Relaxed structures: Pm-3m NbIr3(110) on Cmcm ZrGe2(010)

2 cells of NbIr3(110) on 3 of ZrGe2(010), with [001] along [100]; the film is strained by +2.6% and −2.0% in the plane and +0.3% along its normal. The learned potential PET-MAD placed the film on the substrate, for up to three pairs of terminations. DFT then relaxed up to 6 Å on each side of the interface, with the rest of the substrate held and the rest of the film rigid, and the same atoms of each slab alone.

The interface (24 Ge, 30 Ir, 10 Nb and 12 Zr atoms), relaxed in r2SCAN+rVV10:
76
Lattice="0 3.81 0 -11.287 0 0 0 0 40.32" pbc="T T F"
Ge -10.348 1.903 6.747
Ge -6.585 1.903 6.747
Ge -2.823 1.903 6.747
Ge -8.463 0.004 6.771
Ge -4.7 0.004 6.771
Ge -0.938 0.004 6.771
Zr -8.467 1.9 9.059
Zr -4.705 1.9 9.059
Zr -0.943 1.9 9.059
Ge -10.348 3.805 9.548
Ge -6.586 3.805 9.548
Ge -2.823 3.805 9.548
Ge -8.465 0 11.4
Ge -4.703 0 11.4
Ge -0.941 0 11.4
Zr -10.346 1.905 12.125
Zr -6.584 1.905 12.125
Zr -2.822 1.905 12.125
Ge -10.346 0 14.304
Ge -6.584 0 14.304
Ge -2.822 0 14.304
Ge -8.465 1.905 14.314
Ge -4.703 1.905 14.314
Ge -0.941 1.905 14.314
Zr -8.45 0 16.465
Zr -4.702 0 16.528
Zr -0.954 0 16.465
Ge -10.345 1.905 17.142
Ge -6.539 1.905 17.32
Ge -2.865 1.905 17.32
Ge -8.552 1.905 18.84
Ge -0.85 1.905 18.84
Ge -4.7 1.905 19.35
Zr -6.761 0 19.652
Zr -2.64 0 19.653
Zr -10.344 3.81 19.802
Ir -8.902 1.904 21.312
Ir -0.498 1.904 21.312
Ir -6.059 1.904 21.504
Ir -3.34 1.904 21.504
Ir -10.343 0 22.668
Nb -7.487 3.809 22.752
Nb -1.913 3.809 22.752
Ir -4.699 3.81 22.915
Ir -8.951 1.904 24.121
Ir -0.447 1.904 24.121
Ir -6.139 1.904 24.192
Ir -3.26 1.904 24.192
Nb -4.699 0 25.51
Nb -10.342 3.809 25.468
Ir -7.544 3.809 25.523
Ir -1.855 3.809 25.523
Ir -8.932 1.904 26.898
Ir -6.11 1.905 26.896
Ir -3.288 1.904 26.898
Ir -0.466 1.905 26.896
Ir -10.342 0.001 28.276
Ir -4.699 0.001 28.276
Nb -7.521 3.809 28.276
Nb -1.877 3.809 28.276
Ir -8.929 1.903 29.655
Ir -6.112 1.903 29.655
Ir -3.285 1.903 29.655
Ir -0.468 1.903 29.655
Nb -10.343 3.808 31.033
Ir -7.519 3.809 31.045
Nb -4.7 3.808 31.033
Ir -1.876 3.809 31.045
Ir -8.906 1.902 32.472
Ir -6.136 1.902 32.477
Ir -3.262 1.902 32.472
Ir -0.492 1.902 32.477
Ir -10.34 3.807 33.635
Nb -7.521 3.807 33.642
Ir -4.696 3.807 33.635
Nb -1.877 3.807 33.642

The strained slab of Pm-3m NbIr3(110) alone (30 Ir and 10 Nb atoms), relaxed in r2SCAN+rVV10:
40
Lattice="0 3.81 0 -11.287 0 0 0 0 25.6" pbc="T T F"
Ir -8.892 1.904 6.742
Ir -6.143 1.904 6.742
Ir -3.249 1.904 6.742
Ir -0.499 1.904 6.741
Nb -7.518 3.809 7.928
Nb -1.874 3.809 7.928
Ir -10.339 3.809 8.009
Ir -4.696 3.809 8.009
Ir -8.94 1.904 9.4
Ir -6.094 1.904 9.4
Ir -3.297 1.904 9.4
Ir -0.451 1.904 9.4
Nb -10.34 3.809 10.722
Nb -4.696 3.809 10.722
Ir -7.517 3.809 10.753
Ir -1.874 3.809 10.752
Ir -8.928 1.904 12.116
Ir -6.106 1.904 12.114
Ir -3.285 1.904 12.116
Ir -0.463 1.904 12.114
Ir -10.339 0 13.494
Ir -4.696 0 13.494
Nb -7.517 3.809 13.494
Nb -1.874 3.809 13.494
Ir -8.925 1.903 14.873
Ir -6.109 1.903 14.873
Ir -3.282 1.903 14.873
Ir -0.465 1.903 14.873
Nb -10.34 3.808 16.25
Ir -7.516 3.809 16.263
Nb -4.697 3.808 16.25
Ir -1.872 3.809 16.263
Ir -8.902 1.901 17.689
Ir -6.133 1.902 17.694
Ir -3.259 1.901 17.689
Ir -0.489 1.902 17.694
Ir -10.336 3.807 18.852
Nb -7.518 3.807 18.86
Ir -4.693 3.807 18.852
Nb -1.874 3.807 18.86

The interface (24 Ge, 30 Ir, 10 Nb and 12 Zr atoms), relaxed in r2SCAN+rVV10:
76
Lattice="0 3.81 0 -11.287 0 0 0 0 40.96" pbc="T T F"
Ge -8.466 1.904 6.8
Ge -4.704 1.904 6.8
Ge -0.941 1.904 6.8
Zr -10.349 3.809 7.477
Zr -6.587 3.809 7.477
Zr -2.824 3.809 7.477
Ge -8.463 0 9.64
Ge -4.701 0 9.64
Ge -0.939 0 9.64
Ge -10.344 1.905 9.626
Ge -6.582 1.905 9.626
Ge -2.819 1.905 9.626
Zr -8.465 1.905 11.833
Zr -4.703 1.905 11.833
Zr -0.941 1.905 11.833
Ge -10.346 0 12.559
Ge -6.584 0 12.559
Ge -2.822 0 12.559
Ge -8.465 0 14.306
Ge -4.703 0 14.306
Ge -0.941 0 14.306
Zr -10.346 1.905 15.032
Zr -6.584 1.905 15.032
Zr -2.822 1.905 15.032
Ge -10.342 0.001 17.222
Ge -6.589 0.001 17.222
Ge -8.466 1.906 17.212
Ge -4.695 1.906 17.249
Ge -0.949 1.906 17.25
Ge -2.822 0.001 17.279
Zr -8.466 0.002 19.358
Zr -4.796 0.002 19.422
Zr -0.849 0.002 19.422
Ge -10.212 1.908 20.414
Ge -6.72 1.908 20.415
Ge -2.823 1.908 20.661
Ir -9.973 0.003 21.947
Ir -6.964 0.003 21.948
Ir -4.18 0.004 22.046
Ir -1.471 0.004 22.046
Nb -8.469 1.909 23.244
Ir -5.618 1.909 23.362
Nb -2.826 1.909 23.37
Ir -0.033 1.909 23.362
Ir -9.86 0.004 24.693
Ir -7.078 0.004 24.693
Ir -4.255 0.004 24.791
Ir -1.396 0.004 24.79
Nb -11.283 1.909 26.038
Nb -5.655 1.909 26.038
Ir -8.469 1.909 26.069
Ir -2.825 1.909 26.128
Ir -9.88 0.004 27.472
Ir -7.058 0.004 27.47
Ir -4.236 0.004 27.472
Ir -1.414 0.004 27.47
Nb -8.469 1.909 28.85
Ir -5.647 1.91 28.849
Nb -2.825 1.909 28.85
Ir -0.003 1.91 28.849
Ir -9.877 0.003 30.229
Ir -7.06 0.003 30.229
Ir -4.233 0.003 30.229
Ir -1.417 0.003 30.229
Ir -8.467 1.909 31.619
Nb -5.648 1.908 31.606
Ir -2.824 1.909 31.619
Nb -0.004 1.908 31.606
Ir -9.854 0.001 33.045
Ir -7.084 0.002 33.05
Ir -4.21 0.001 33.045
Ir -1.44 0.002 33.05
Nb -8.469 1.907 34.216
Ir -5.644 1.907 34.208
Nb -2.825 1.907 34.216
Ir -0.001 1.907 34.208

The interface (24 Ge, 30 Ir, 10 Nb and 12 Zr atoms), relaxed in r2SCAN+rVV10:
76
Lattice="0 3.81 0 -11.287 0 0 0 0 40.32" pbc="T T F"
Ge -10.346 1.902 6.755
Ge -6.584 1.902 6.755
Ge -2.821 1.902 6.755
Zr -8.467 3.808 6.851
Zr -4.705 3.808 6.851
Zr -0.943 3.808 6.851
Ge -8.467 1.903 8.878
Ge -4.705 1.903 8.878
Ge -0.942 1.903 8.878
Zr -10.347 3.807 9.68
Zr -6.585 3.807 9.68
Zr -2.822 3.807 9.68
Ge -8.465 0 11.842
Ge -4.703 0 11.842
Ge -0.941 0 11.842
Ge -10.346 1.905 11.832
Ge -6.584 1.905 11.832
Ge -2.822 1.905 11.832
Zr -8.465 1.905 14.021
Zr -4.703 1.905 14.021
Zr -0.941 1.905 14.021
Ge -10.346 0 14.746
Ge -6.584 0 14.746
Ge -2.822 0 14.746
Ge -4.696 3.809 16.472
Ge -0.95 3.809 16.474
Ge -8.467 3.809 16.55
Zr -10.39 1.904 17.241
Zr -6.543 1.904 17.234
Zr -2.825 1.904 17.22
Ge -10.548 3.808 19.262
Ge -6.4 3.808 19.259
Ge -2.832 3.808 19.309
Ge -4.621 1.903 19.523
Ge -1.042 1.903 19.526
Ge -8.478 1.902 20.046
Ir -4.416 3.807 21.237
Ir -1.256 3.807 21.24
Ir -9.827 3.807 21.491
Ir -7.135 3.807 21.485
Nb -2.837 1.902 22.648
Ir -11.285 1.902 22.77
Nb -8.481 1.902 22.817
Ir -5.676 1.902 22.767
Ir -4.221 3.807 24.042
Ir -1.454 3.807 24.043
Ir -9.916 3.807 24.183
Ir -7.045 3.807 24.18
Nb -5.645 1.902 25.444
Ir -2.837 1.902 25.429
Nb -0.03 1.902 25.445
Ir -8.48 1.902 25.519
Ir -9.891 3.806 26.861
Ir -7.069 3.807 26.859
Ir -4.248 3.806 26.861
Ir -1.426 3.807 26.859
Nb -8.48 1.901 28.239
Ir -5.659 1.903 28.238
Nb -2.837 1.901 28.239
Ir -0.015 1.903 28.238
Ir -9.889 3.805 29.618
Ir -7.072 3.805 29.618
Ir -4.245 3.805 29.618
Ir -1.428 3.805 29.618
Ir -8.479 1.902 31.008
Nb -5.66 1.901 30.995
Ir -2.836 1.902 31.008
Nb -0.016 1.901 30.995
Ir -9.866 3.804 32.434
Ir -7.096 3.804 32.439
Ir -4.222 3.804 32.434
Ir -1.452 3.804 32.439
Nb -8.481 1.9 33.605
Ir -5.656 1.9 33.597
Nb -2.837 1.9 33.605
Ir -0.013 1.9 33.597
